Relaxed crystal structures

In8BiAs7 (F-43m), relaxed in r2SCAN:
{"group": "F-43m", "cell": {"a": 12.382}, "sites": [["In", "16e", 0.1311, 0.1311, 0.1311], ["In", "16e", 0.6246, 0.6246, 0.6246], ["Bi", "4a", 0, 0, 0], ["As", "4b", 0.5, 0.5, 0.5], ["As", "24g", -0.0006, 0.25, 0.25]]}

InAl7As8 (F-43m), relaxed in r2SCAN:
{"group": "F-43m", "cell": {"a": 11.461}, "sites": [["As", "16e", 0.1304, 0.1304, 0.1304], ["As", "16e", 0.625, 0.625, 0.625], ["In", "4a", 0, 0, 0], ["Al", "4b", 0.5, 0.5, 0.5], ["Al", "24g", -0.0003, 0.25, 0.25]]}
